Relaxed point defects in BaBiO2Cl (Cmcm)

Each is one defect in a periodic cell, named by the atoms that it adds and removes. Nearby atoms may have rearranged, and its site needn't be the most stable one. Unless it was free, the lattice is the bulk crystal's, which may come from another functional.

Ba in place of one Cl atom (Ba13Bi12Cl11O24, charge +2, atomic moments summing to 0.4 μB), loosely relaxed in r2SCAN:
60
Lattice="0 0 -11.4259 8.8774 -6.5344 -5.7129 -8.8774 -6.5344 -5.7129" pbc="T T T"
Bi 0.003 -12.16 -21.433
Cl -0.004 -9.895 -18.629
O -7.56 -6.778 -17.093
O 7.571 -6.802 -17.076
O -1.57 -6.603 -17.133
O 1.584 -6.612 -17.134
Bi -0.001 -11.959 -15.72
Cl -2.903 -9.933 -15.718
Cl 2.911 -9.935 -15.72
Ba 0.003 -8.205 -15.719
Ba -5.507 -8.017 -15.723
Ba 5.531 -8.038 -15.713
Bi -2.806 -5.491 -15.718
Bi 2.82 -5.5 -15.719
O -7.561 -6.794 -14.362
O 7.57 -6.789 -14.35
O -1.575 -6.611 -14.306
O 1.58 -6.606 -14.302
O -4.199 -6.393 -14.28
O 4.208 -6.406 -14.281
Bi -2.958 -7.532 -12.854
Bi 2.958 -7.533 -12.852
Ba -0.004 -5.089 -12.901
Ba -5.901 -4.959 -12.888
Ba 5.905 -4.965 -12.886
Cl -0.003 -9.894 -12.81
Cl -2.745 -3.162 -12.72
Cl 2.71 -3.166 -12.703
O -4.294 -6.532 -11.452
O -1.618 -6.605 -11.441
O 1.611 -6.614 -11.439
O 4.287 -6.521 -11.447
O 7.528 -6.457 -11.407
O -7.53 -6.445 -11.417
Cl -3.009 -9.878 -10.004
Cl 3 -9.879 -10.009
Ba -0.002 -8.167 -10.005
Ba -5.876 -8.07 -10.009
Ba 5.872 -8.072 -10.005
Bi -2.9 -5.55 -10.006
Bi 2.894 -5.556 -10.004
Ba 0.026 -2.34 -10.009
O -1.615 -6.604 -8.57
O 1.612 -6.612 -8.567
O -7.528 -6.453 -8.61
O -4.294 -6.535 -8.56
O 4.288 -6.522 -8.565
O 7.528 -6.447 -8.598
Cl -2.746 -3.168 -7.275
Cl 2.722 -3.167 -7.318
Bi -2.954 -7.53 -7.156
Bi 2.962 -7.535 -7.158
Ba 0.002 -5.086 -7.109
Ba -5.901 -4.96 -7.13
Ba 5.904 -4.964 -7.122
Bi 0 -1.007 -6.949
O -4.195 -6.392 -5.732
O 4.212 -6.408 -5.728
Cl 0.003 -3.219 -4.292
Bi 0.002 -1.005 -1.642

Ba in place of one Cl atom (Ba13Bi12Cl11O24, charge -2, atomic moments summing to 0.6 μB), loosely relaxed in r2SCAN:
60
Lattice="0 0 -11.4259 8.8774 -6.5344 -5.7129 -8.8774 -6.5344 -5.7129" pbc="T T T"
Bi 0.023 -12.399 -21.345
Cl -0.04 -9.686 -18.526
O -7.539 -6.932 -17.065
O -1.523 -6.52 -17.064
O 1.613 -6.537 -17.054
Ba 5.625 -8.148 -15.951
Cl -2.851 -9.755 -15.741
Cl 2.796 -9.833 -15.698
Ba 0.013 -8.116 -15.658
Ba -5.358 -7.82 -15.742
Bi 2.952 -5.48 -15.705
Bi -2.675 -5.341 -15.668
Bi -0.164 -11.965 -15.646
O 4.353 -6.5 -14.369
O -7.284 -6.872 -14.309
O -1.489 -6.494 -14.257
O 1.696 -6.537 -14.253
O -4.085 -6.248 -14.293
Bi 3.026 -7.63 -12.91
Cl -2.932 -3.305 -12.906
Cl -0.031 -9.743 -12.788
Bi -3.004 -7.482 -12.81
Ba 0.065 -5.1 -12.83
Ba -5.957 -5.032 -12.809
Ba 5.845 -4.878 -12.813
Cl 2.819 -3.306 -12.611
O -4.548 -6.776 -11.643
O 4.271 -6.566 -11.547
O 1.626 -6.823 -11.436
O -1.646 -6.518 -11.433
O -7.681 -6.373 -11.307
O 7.255 -6.301 -11.241
Ba 5.852 -8.116 -10.072
Cl -3.016 -9.851 -9.997
Cl 2.901 -9.886 -9.979
Ba -5.994 -8.002 -10.011
Bi 2.846 -5.626 -10.035
Bi -2.431 -5.1 -9.988
Ba -0.076 -8.143 -9.944
Ba 0.736 -2.805 -9.827
O -0.953 -1.206 -9.504
O 4.221 -6.682 -8.607
O 7.387 -6.578 -8.614
O 1.543 -6.602 -8.487
O -7.713 -6.487 -8.486
O -1.653 -6.43 -8.469
O -4.582 -6.74 -8.35
Cl 2.882 -3.354 -7.403
Ba 5.835 -4.901 -7.258
Cl -3.001 -3.205 -7.258
Bi -3.039 -7.427 -7.158
Ba -5.978 -4.999 -7.159
Bi 2.909 -7.565 -7.134
Bi -0.188 -0.713 -7.145
Ba -0.003 -5.004 -6.977
O 7.503 -6.281 -5.926
O 4.229 -6.381 -5.809
O -4.112 -6.168 -5.7
Cl 0.076 -3.329 -4.14
Bi -0.174 -0.996 -1.473

Ba in place of one Cl atom (Ba13Bi12Cl11O24, charge -4, atomic moments summing to 0.5 μB), loosely relaxed in r2SCAN:
60
Lattice="0 0 -11.4259 8.8774 -6.5344 -5.7129 -8.8774 -6.5344 -5.7129" pbc="T T T"
Bi 0.005 -12.273 -21.438
Cl -0.002 -9.503 -18.541
O -7.549 -6.821 -17.18
O 7.538 -6.821 -17.177
O -1.577 -6.555 -17.072
O 1.568 -6.548 -17.068
Ba -5.543 -8.107 -15.912
Ba 5.544 -8.094 -15.93
Cl -2.796 -9.797 -15.705
Cl 2.803 -9.785 -15.707
Bi -2.828 -5.458 -15.7
Bi 2.827 -5.456 -15.698
Ba 0.002 -8.079 -15.642
Bi 0.002 -11.886 -15.513
O -7.361 -6.866 -14.58
O 7.372 -6.866 -14.571
O -4.187 -6.519 -14.403
O 4.2 -6.512 -14.411
O -1.567 -6.488 -14.256
O 1.579 -6.484 -14.244
Cl -3.043 -3.396 -12.978
Bi -2.988 -7.581 -12.866
Bi 3.004 -7.573 -12.865
Ba -5.878 -5.064 -12.891
Ba 5.902 -5.057 -12.913
Cl 3.032 -3.392 -12.906
Ba -0.004 -4.996 -12.807
Cl 0 -9.835 -12.73
O -4.514 -6.829 -11.716
O 4.497 -6.768 -11.703
O -1.642 -6.57 -11.47
O 1.64 -6.587 -11.46
O -7.395 -6.229 -11.111
O 7.407 -6.23 -11.123
Cl -2.885 -9.906 -10.059
Ba 5.914 -8.059 -10.062
Cl 2.888 -9.906 -10.042
Ba -5.912 -8.063 -10.038
Ba -0.003 -8.042 -9.972
Bi -2.466 -5.165 -10.014
Bi 2.506 -5.193 -10.023
Ba -0.002 -2.503 -9.467
O -7.564 -6.524 -8.499
O -1.625 -6.535 -8.477
O 1.631 -6.508 -8.483
O 7.556 -6.515 -8.503
O 4.515 -6.863 -8.385
O -4.509 -6.835 -8.387
Cl -2.861 -3.297 -7.391
Cl 2.851 -3.324 -7.398
Bi -2.999 -7.568 -7.179
Bi 2.99 -7.56 -7.176
Ba -5.861 -5.048 -7.221
Ba 5.857 -5.049 -7.228
Ba -0.01 -5.068 -6.993
Bi 0.008 -0.351 -6.995
O -4.185 -6.366 -5.735
O 4.172 -6.353 -5.745
Cl 0.005 -3.353 -4.198
Bi -0.009 -1.154 -1.521

Ba in place of one Bi atom (Ba13Bi11Cl12O24, charge -1), loosely relaxed in r2SCAN:
60
Lattice="0 0 -11.4259 8.8774 -6.5344 -5.7129 -8.8774 -6.5344 -5.7129" pbc="T T T"
Ba -0.004 -11.701 -21.424
Cl -0.002 -9.697 -18.646
O 1.594 -6.539 -17.132
Bi 0.003 -12.051 -15.71
Cl -2.958 -9.798 -15.712
Cl 2.961 -9.798 -15.71
Ba -5.99 -8.052 -15.709
Ba -0.002 -8.12 -15.71
Ba 5.985 -8.053 -15.712
Bi -2.938 -5.533 -15.71
Bi 2.934 -5.532 -15.71
O -4.272 -6.517 -14.28
O -1.596 -6.535 -14.289
O 1.594 -6.535 -14.283
O 4.27 -6.52 -14.287
O -7.439 -6.598 -14.152
O 7.434 -6.605 -14.151
Bi -2.954 -7.51 -12.858
Bi 2.955 -7.51 -12.858
Ba 0.001 -4.911 -12.875
Cl -2.999 -3.276 -12.877
Cl 2.996 -3.275 -12.873
Cl -0.001 -9.698 -12.777
Ba -5.93 -4.996 -12.826
Ba 5.931 -4.996 -12.829
O -4.306 -6.564 -11.41
O 4.307 -6.554 -11.417
O -7.541 -6.512 -11.386
O -1.635 -6.464 -11.44
O 1.636 -6.472 -11.435
O 7.547 -6.512 -11.386
Cl -2.865 -9.828 -10.001
Cl 2.865 -9.823 -9.996
Ba -5.971 -8.103 -9.996
Ba 5.972 -8.1 -9.998
Ba 0 -7.932 -9.998
Bi -3 -5.52 -9.997
Bi 3 -5.52 -9.997
Cl 0 -3.38 -9.997
O -4.306 -6.557 -8.577
O 4.306 -6.562 -8.584
O -7.542 -6.514 -8.61
O -1.635 -6.471 -8.56
O 1.636 -6.467 -8.554
O 7.545 -6.511 -8.609
Ba -5.931 -4.996 -7.167
Ba 5.931 -4.997 -7.171
Bi 0.001 -0.988 -7.164
Bi -2.954 -7.511 -7.136
Bi 2.954 -7.51 -7.136
Ba 0 -4.911 -7.121
Cl -2.999 -3.279 -7.12
Cl 2.997 -3.273 -7.12
O -7.438 -6.599 -5.843
O 7.434 -6.606 -5.845
O -4.271 -6.525 -5.708
O -1.596 -6.53 -5.711
O 4.269 -6.512 -5.715
Cl 0.001 -3.368 -4.285
Bi 0.001 -0.988 -1.407

Bi in place of one O atom (Ba12Bi13Cl12O23, charge +1), loosely relaxed in r2SCAN:
60
Lattice="0 0 -11.4259 8.8774 -6.5344 -5.7129 -8.8774 -6.5344 -5.7129" pbc="T T T"
Bi 0.058 -12.216 -21.538
Cl 0.047 -9.769 -18.537
O -4.316 -6.479 -17.062
O 1.602 -6.532 -17.132
Bi 0.057 -12.025 -15.774
Cl 2.954 -9.762 -15.756
Cl -2.865 -9.857 -15.722
Ba 0.008 -8.095 -15.697
Ba 5.808 -8.122 -15.651
Bi 2.956 -5.523 -15.727
Bi -2.942 -5.511 -15.634
Ba -5.648 -8.242 -15.483
O 7.62 -6.603 -14.364
O -7.449 -6.635 -14.349
O 1.628 -6.521 -14.282
O 4.313 -6.513 -14.315
O -4.244 -6.552 -14.201
O -1.581 -6.526 -14.249
Bi 2.971 -7.466 -12.868
Ba 6.028 -4.951 -12.942
Cl 0.073 -9.776 -12.827
Bi -2.871 -7.521 -12.786
Ba -5.956 -5.012 -12.843
Ba 0.054 -4.992 -12.83
Cl 3.164 -3.659 -12.838
Cl -3.193 -3.68 -12.68
O 4.332 -6.481 -11.472
O 7.598 -6.524 -11.511
O -7.503 -6.599 -11.401
O -4.239 -6.584 -11.352
O 1.648 -6.56 -11.392
O -1.541 -6.541 -11.377
Ba 5.861 -8.066 -10.171
Cl 0.096 -3.117 -10.149
Cl 2.998 -9.861 -9.994
Cl -2.95 -9.789 -10.011
Ba 0.036 -8.156 -9.953
Bi -2.898 -5.558 -9.968
Bi 2.989 -5.546 -10.002
Ba -5.848 -8.087 -9.945
O 7.469 -6.389 -8.736
O 4.325 -6.562 -8.59
O 1.632 -6.504 -8.561
O -7.327 -6.185 -8.572
O -1.586 -6.565 -8.528
O -4.269 -6.467 -8.492
Ba -5.656 -4.622 -7.214
Cl -2.815 -3.196 -7.171
Bi 0.048 -1.035 -7.178
Bi -2.961 -7.485 -7.076
Bi 2.949 -7.521 -7.146
Ba 0.018 -4.969 -7.132
Ba 5.824 -4.818 -7.148
Cl 2.943 -3.244 -7.039
Bi -7.32 -7.41 -6.802
O -1.623 -6.474 -5.674
O 4.277 -6.503 -5.749
O 7.258 -6.481 -5.685
Cl -0.063 -3.205 -4.187
Bi -1.221 -1.321 -1.536

Bi in place of one O atom (Ba12Bi13Cl12O23, charge +3), loosely relaxed in r2SCAN:
60
Lattice="0 0 -11.4259 8.8774 -6.5344 -5.7129 -8.8774 -6.5344 -5.7129" pbc="T T T"
Bi -0.257 -11.754 -21.218
Cl -0.024 -9.882 -18.559
Bi -6.956 -6.533 -17.088
O -4.724 -6.531 -17.118
O 1.628 -6.536 -17.137
O 4.342 -6.538 -17.14
Cl 2.937 -9.706 -15.986
Bi -0.027 -12.1 -15.719
Cl -2.744 -9.987 -15.659
Ba 5.952 -8.075 -15.72
Ba -0.049 -8.021 -15.728
Bi 2.979 -5.527 -15.729
Bi -3.153 -5.559 -15.64
Ba -5.585 -8.739 -15.337
O -7.539 -6.48 -14.697
O -4.35 -6.726 -14.279
O 1.602 -6.486 -14.294
O 4.31 -6.528 -14.299
O -1.691 -6.439 -14.278
O 7.5 -6.428 -14.21
Cl 0.039 -9.717 -12.924
Bi 2.929 -7.461 -12.884
Ba -5.885 -4.987 -12.931
Ba 0.029 -4.955 -12.851
Cl -2.955 -3.198 -12.875
Bi -2.872 -7.545 -12.806
Ba 5.818 -4.926 -12.789
Cl 2.983 -3.273 -12.822
O -7.519 -6.526 -11.451
O 7.556 -6.56 -11.429
O -4.231 -6.531 -11.422
O -1.549 -6.517 -11.423
O 1.6 -6.542 -11.426
O 4.27 -6.536 -11.43
Ba 5.812 -8.159 -10.067
Cl -2.955 -9.872 -9.975
Cl 2.971 -9.78 -10.04
Ba 0.018 -8.097 -9.997
Bi 2.926 -5.619 -9.969
Bi -2.883 -5.511 -10.037
Ba -5.893 -8.073 -9.939
Cl 0.062 -3.335 -9.924
O 7.477 -6.632 -8.653
O -1.701 -6.622 -8.57
O 1.596 -6.577 -8.55
O 4.304 -6.556 -8.559
O -4.362 -6.347 -8.566
O -7.566 -6.562 -8.23
Ba -5.663 -4.361 -7.55
Bi -3.157 -7.496 -7.203
Cl -2.785 -3.126 -7.186
Bi 2.974 -7.547 -7.123
Ba -0.047 -5.038 -7.122
Ba 5.945 -5.004 -7.131
Bi -0.017 -0.973 -7.148
Cl 2.951 -3.355 -6.884
O -1.943 -6.524 -5.71
O 7.945 -6.526 -5.717
Cl -0.016 -3.178 -4.3
Bi -0.239 -1.275 -1.653

Bi in place of one O atom (Ba12Bi13Cl12O23, charge +5), loosely relaxed in r2SCAN:
60
Lattice="0 0 -11.4259 8.8774 -6.5344 -5.7129 -8.8774 -6.5344 -5.7129" pbc="T T T"
Bi -0.103 -11.933 -21.223
Cl -0.023 -9.83 -18.612
O -4.371 -6.967 -16.906
Cl 2.99 -9.704 -15.892
Bi -0.072 -12.104 -15.77
Bi 2.988 -5.525 -15.783
Ba 0.047 -8.076 -15.739
Ba 5.91 -8.034 -15.691
Bi -3.036 -5.637 -15.652
Cl -2.866 -9.852 -15.643
Ba -5.807 -8.397 -15.034
O -7.562 -6.537 -14.377
O -1.629 -6.541 -14.312
O 1.622 -6.465 -14.336
O 4.313 -6.458 -14.291
O 7.494 -6.422 -14.231
O -4.29 -6.557 -14.079
Ba 2.993 -10.776 -13.166
Ba 0.032 -4.914 -12.967
Cl 3.004 -3.402 -13.023
Cl 0.039 -9.753 -12.898
Bi 2.94 -7.38 -12.882
Cl -2.899 -3.128 -12.871
Bi -2.839 -7.518 -12.788
Ba -5.922 -4.894 -12.845
Ba 5.883 -4.905 -12.806
O 1.596 -6.433 -11.463
O -1.547 -6.337 -11.476
O -7.56 -6.55 -11.416
O 7.507 -6.513 -11.442
O 4.257 -6.433 -11.435
O -4.228 -6.545 -11.269
Ba -5.903 -8.201 -10.194
Cl 2.892 -10.056 -10.129
Ba 0.046 -8.063 -10.06
Ba 5.73 -8.141 -10.111
Bi -2.852 -5.419 -10.126
Cl -2.831 -9.885 -9.996
Bi 2.914 -5.496 -9.979
Cl 0.061 -3.213 -10.044
O 7.43 -6.624 -8.679
O -1.849 -6.575 -8.641
O 1.574 -6.526 -8.603
O 4.269 -6.503 -8.596
O -7.565 -6.622 -8.22
O -4.718 -6.831 -8.11
Bi 2.952 -7.51 -7.176
Ba -0.029 -4.973 -7.159
Cl -2.945 -3.231 -7.213
Bi -2.818 -7.682 -7.104
Ba 5.926 -4.967 -7.141
Bi -0.063 -0.992 -7.134
Cl 2.971 -3.53 -6.934
Bi -6.12 -7.425 -6.716
O 1.627 -6.514 -5.76
O 4.335 -6.554 -5.742
O -1.699 -6.526 -5.744
O 7.908 -6.542 -5.72
Cl -0.062 -3.141 -4.318
Bi -0.404 -1.241 -1.624

Bi in place of one O atom (Ba12Bi13Cl12O23, charge -1), loosely relaxed in r2SCAN:
60
Lattice="0 0 -11.4259 8.8774 -6.5344 -5.7129 -8.8774 -6.5344 -5.7129" pbc="T T T"
Bi 0.249 -12.524 -21.669
Cl 0.002 -9.687 -18.598
O 1.619 -6.637 -17.167
O -1.636 -6.498 -17.067
O -4.281 -6.359 -16.841
Bi -0.069 -11.864 -15.911
Ba 5.957 -8.173 -15.852
Cl -2.883 -9.786 -15.831
Bi 3.011 -5.623 -15.78
Ba 0.004 -8.077 -15.689
Cl 2.946 -9.842 -15.604
Bi -2.81 -5.348 -15.603
Ba -5.365 -8.082 -14.972
O 7.723 -6.748 -14.488
O 4.382 -6.679 -14.413
O 1.676 -6.562 -14.286
O -7.316 -6.529 -14.151
O -1.491 -6.439 -14.233
O -4.094 -6.14 -14.009
Cl 3.287 -3.773 -13.359
Ba 6.089 -5.044 -13.132
Cl -0.001 -9.644 -12.858
Bi 3.023 -7.532 -12.903
Cl -3.071 -3.209 -12.891
Ba 0.135 -4.916 -12.802
Bi -2.825 -7.358 -12.706
Ba -5.927 -4.832 -12.723
Bi 1.68 -1.657 -11.735
O 7.614 -6.533 -11.634
O 4.323 -6.403 -11.555
O 1.648 -6.592 -11.424
O -7.501 -6.522 -11.401
O -4.273 -6.57 -11.258
O -1.56 -6.385 -11.332
Ba 5.856 -7.979 -10.174
Cl -2.907 -9.746 -10.088
Bi 2.928 -5.496 -10.075
Cl 2.988 -9.779 -9.981
Ba -0.013 -8.124 -9.963
Ba -5.988 -7.991 -9.822
Bi -2.987 -5.512 -9.818
Cl -0.466 -3.731 -9.798
O 7.214 -6.04 -8.97
O 4.252 -6.509 -8.674
O 1.589 -6.471 -8.597
O -7.87 -6.329 -8.622
O -1.737 -6.642 -8.474
O -4.419 -6.424 -8.359
Bi 2.947 -7.53 -7.24
Ba 5.856 -4.851 -7.172
Bi 0.157 -1.044 -7.17
Ba -0.032 -5.039 -7.083
Cl -3.048 -3.248 -7.131
Ba -6.029 -4.946 -7.033
Bi -3.123 -7.466 -6.937
Cl 2.895 -3.367 -6.872
O 7.448 -6.577 -6.027
O 4.325 -6.593 -5.848
Cl 0.106 -3.37 -4.326
Bi -0.572 -1.061 -2.008

Bi in place of one O atom (Ba12Bi13Cl12O23, charge -3), loosely relaxed in r2SCAN:
60
Lattice="0 0 -11.4259 8.8774 -6.5344 -5.7129 -8.8774 -6.5344 -5.7129" pbc="T T T"
Bi -0.791 -12.016 -20.764
Cl 0.311 -9.272 -18.46
O 6.963 -7.456 -17.908
O 4.332 -6.419 -16.96
Cl 2.988 -9.657 -15.903
Bi 0.252 -11.912 -15.814
Ba -6.074 -8.154 -15.786
Ba 5.933 -8.209 -15.767
Bi -3.116 -5.569 -15.849
Cl -3.008 -9.802 -15.707
Ba -0.001 -7.954 -15.743
Bi 2.98 -5.459 -15.602
O -4.449 -6.65 -14.475
O -1.761 -6.465 -14.362
O -7.924 -6.921 -14.243
O 1.615 -6.525 -14.25
O 4.259 -6.474 -14.148
O 7.122 -7.204 -13.748
Ba -6.158 -5.1 -13.153
Cl -0.368 -9.218 -13.032
Bi -3.04 -7.569 -12.994
Ba -0.058 -4.983 -12.871
Cl -3.15 -3.725 -12.9
Bi 2.961 -7.519 -12.776
Cl 3.036 -3.294 -12.842
Ba 5.914 -5.132 -12.61
O -4.33 -6.534 -11.561
O -1.611 -6.676 -11.498
O -7.48 -6.583 -11.518
O 1.661 -6.462 -11.42
Bi 1.27 -11.694 -11.209
O 4.335 -6.666 -11.248
O 7.667 -6.553 -11.211
Ba -5.942 -8.154 -10.098
Bi -2.89 -5.67 -10.144
Cl -3.03 -9.674 -10.011
Ba 0.121 -8.174 -10.028
Cl -0.002 -3.471 -10.041
Bi 3.052 -5.517 -9.927
Cl 3.271 -9.388 -9.753
Ba 6.146 -7.978 -9.539
O -4.138 -6.818 -8.757
O -7.22 -6.335 -8.804
O -1.52 -6.6 -8.631
O 1.722 -6.526 -8.565
O 7.83 -6.147 -8.588
O 4.405 -6.328 -8.406
Ba -5.413 -4.889 -7.709
Bi -2.826 -7.667 -7.221
Ba 0.025 -5.017 -7.188
Cl 2.997 -3.266 -7.207
Bi 3.069 -7.436 -7.046
Cl -2.839 -3.402 -7.031
Ba 6.184 -5.028 -6.882
Bi -0.091 -1.298 -6.927
O -4.296 -6.677 -5.934
O -1.642 -6.514 -5.771
O 1.68 -6.396 -5.691
Cl -0.015 -3.515 -4.277
Bi 0.082 -0.817 -1.454

Bi in place of one O atom (Ba12Bi13Cl12O23, charge +2, atomic moments summing to 0.8 μB), loosely relaxed in r2SCAN:
60
Lattice="0 0 -11.4259 8.8774 -6.5344 -5.7129 -8.8774 -6.5344 -5.7129" pbc="T T T"
Bi -0.031 -12.129 -21.395
Cl 0.051 -9.834 -18.568
O 7.455 -6.572 -17.124
O -4.328 -6.506 -17.079
O 1.636 -6.538 -17.131
Bi 0.053 -12.058 -15.775
Cl 2.963 -9.761 -15.757
Cl -2.847 -9.867 -15.695
Ba 0.021 -8.095 -15.702
Bi 2.976 -5.516 -15.739
Ba 5.813 -8.108 -15.635
Bi -2.953 -5.525 -15.645
Ba -5.631 -8.264 -15.466
O -7.507 -6.631 -14.395
O -1.585 -6.532 -14.259
O 1.632 -6.492 -14.287
O 4.313 -6.481 -14.298
O 7.552 -6.513 -14.297
O -4.249 -6.561 -14.205
Bi 2.956 -7.438 -12.867
Ba 5.966 -4.891 -12.879
Cl 3.092 -3.416 -12.852
Cl 0.094 -9.808 -12.832
Bi -2.866 -7.527 -12.794
Ba -5.949 -5.021 -12.846
Ba 0.037 -5.006 -12.834
Cl -3.203 -3.67 -12.664
O 7.578 -6.514 -11.499
O 4.303 -6.427 -11.473
O -7.514 -6.626 -11.42
O -4.236 -6.587 -11.367
O -1.545 -6.543 -11.382
O 1.638 -6.527 -11.391
Ba 5.806 -8.061 -10.204
Cl 0.103 -3.088 -10.155
Cl -2.884 -9.857 -10.012
Cl 2.975 -9.877 -10.006
Ba -5.811 -8.112 -9.999
Ba 0.042 -8.131 -9.96
Bi -2.901 -5.561 -9.973
Bi 2.967 -5.525 -9.977
O 7.478 -6.443 -8.738
O 1.639 -6.516 -8.552
O 4.327 -6.546 -8.59
O -7.303 -6.265 -8.571
O -1.584 -6.561 -8.531
O -4.269 -6.493 -8.504
Ba -5.619 -4.616 -7.235
Cl -2.798 -3.194 -7.181
Bi 0.01 -1.031 -7.155
Bi -2.951 -7.498 -7.087
Bi 2.975 -7.527 -7.144
Ba 0.023 -4.984 -7.126
Ba 5.879 -4.852 -7.15
Cl 2.961 -3.274 -7.045
Bi -7.375 -7.388 -6.787
O -1.626 -6.484 -5.676
O 4.321 -6.507 -5.743
Cl -0.089 -3.163 -4.176
Bi -1.223 -1.427 -1.598

Bi in place of one O atom (Ba12Bi13Cl12O23, charge +4, atomic moments summing to 0.7 μB), loosely relaxed in r2SCAN:
60
Lattice="0 0 -11.4259 8.8774 -6.5344 -5.7129 -8.8774 -6.5344 -5.7129" pbc="T T T"
Bi -0.025 -11.969 -21.291
Cl 0.003 -9.846 -18.63
O -4.349 -7.103 -16.788
Cl 2.983 -9.625 -16.042
Bi -0.072 -12.138 -15.773
Ba 0.022 -8.068 -15.755
Bi 3.002 -5.507 -15.779
Ba 5.957 -8.008 -15.739
Cl -2.818 -9.916 -15.627
Bi -3.069 -5.695 -15.62
Ba -5.793 -8.547 -15.081
O -7.516 -6.607 -14.46
O -1.645 -6.58 -14.29
O 1.623 -6.457 -14.341
O 4.335 -6.476 -14.319
O 7.547 -6.411 -14.267
O -4.308 -6.646 -14.046
Ba 3.092 -10.618 -13.312
Ba 0.05 -4.908 -12.957
Cl 0.099 -9.733 -12.922
Bi 2.947 -7.33 -12.876
Ba -5.923 -4.966 -12.883
Cl 3.011 -3.365 -12.918
Cl -2.934 -3.185 -12.888
Ba 5.889 -4.897 -12.838
Bi -2.855 -7.554 -12.743
O 7.514 -6.555 -11.467
O -1.545 -6.339 -11.471
O -7.552 -6.568 -11.445
O 1.585 -6.444 -11.44
O 4.26 -6.399 -11.432
O -4.226 -6.57 -11.214
Cl 2.935 -9.974 -10.171
Ba 5.731 -8.135 -10.115
Bi -2.838 -5.409 -10.119
Cl -2.825 -9.899 -10.024
Ba -5.919 -8.165 -10.003
Ba 0.023 -8.072 -10.04
Bi 2.897 -5.498 -9.974
Cl -0.013 -3.318 -9.989
O 7.406 -6.653 -8.686
O -1.896 -6.586 -8.635
O 1.558 -6.531 -8.591
O 4.261 -6.501 -8.604
O -7.632 -6.681 -8.372
O -4.762 -6.622 -7.962
Cl -2.895 -3.14 -7.253
Bi 2.951 -7.503 -7.172
Ba 5.944 -4.986 -7.157
Bi -0.04 -1.013 -7.157
Bi -2.962 -7.673 -7.099
Ba -0.056 -5.005 -7.139
Cl 2.983 -3.465 -6.84
Bi -6.274 -6.957 -6.474
O -1.755 -6.553 -5.755
O 7.982 -6.595 -5.766
O 4.345 -6.536 -5.754
O 1.632 -6.507 -5.746
Cl -0.084 -3.189 -4.336
Bi -0.349 -1.302 -1.701

Bi in place of one O atom (Ba12Bi13Cl12O23, charge -2, atomic moments summing to 0.6 μB), loosely relaxed in r2SCAN:
60
Lattice="0 0 -11.4259 8.8774 -6.5344 -5.7129 -8.8774 -6.5344 -5.7129" pbc="T T T"
Bi 0.324 -12.641 -21.704
Cl 0.01 -9.665 -18.613
O 1.612 -6.643 -17.18
O -1.647 -6.495 -17.093
O -4.287 -6.349 -16.862
Bi -0.068 -11.822 -15.887
Cl -2.895 -9.755 -15.846
Ba 6.025 -8.124 -15.822
Bi 3.005 -5.634 -15.774
Ba -0.005 -8.073 -15.715
Cl 2.971 -9.832 -15.628
Bi -2.824 -5.352 -15.619
Ba -5.414 -8.1 -14.991
O 4.367 -6.694 -14.406
O 7.599 -6.743 -14.265
O 1.662 -6.594 -14.296
O -1.503 -6.449 -14.252
O -7.304 -6.593 -14.123
O -4.111 -6.159 -14.037
Cl 3.284 -3.867 -13.396
Ba 6.09 -5.046 -13.074
Cl -0.037 -9.579 -12.884
Bi 3.022 -7.55 -12.908
Cl -3.021 -3.265 -12.854
Ba 0.139 -4.923 -12.814
Ba -5.94 -4.845 -12.758
Bi -2.836 -7.355 -12.724
Bi 1.808 -1.68 -11.899
O 7.61 -6.532 -11.513
O 4.315 -6.437 -11.531
O 1.646 -6.606 -11.432
O -7.508 -6.47 -11.397
O -1.552 -6.4 -11.351
O -4.271 -6.55 -11.267
Cl -2.931 -9.718 -10.064
Ba 5.873 -7.967 -10.127
Bi 2.923 -5.515 -10.069
Cl 3.091 -9.684 -9.975
Ba -0.014 -8.141 -9.977
Ba -6.011 -7.955 -9.822
Bi -2.971 -5.494 -9.846
Cl -0.395 -3.718 -9.822
O 7.218 -5.973 -8.924
O 1.597 -6.51 -8.601
O 4.254 -6.496 -8.647
O -7.864 -6.29 -8.627
O -1.737 -6.639 -8.499
O -4.409 -6.37 -8.391
Bi 2.962 -7.548 -7.223
Ba -0.024 -5.05 -7.11
Ba 5.844 -4.831 -7.145
Cl -3.017 -3.281 -7.096
Bi 0.1 -1.035 -7.134
Bi -3.156 -7.454 -6.969
Ba -6.054 -4.921 -7.009
Cl 2.875 -3.37 -6.877
O 7.374 -6.594 -6.1
O 4.323 -6.6 -5.828
Cl 0.109 -3.417 -4.319
Bi -0.585 -1.041 -2.021
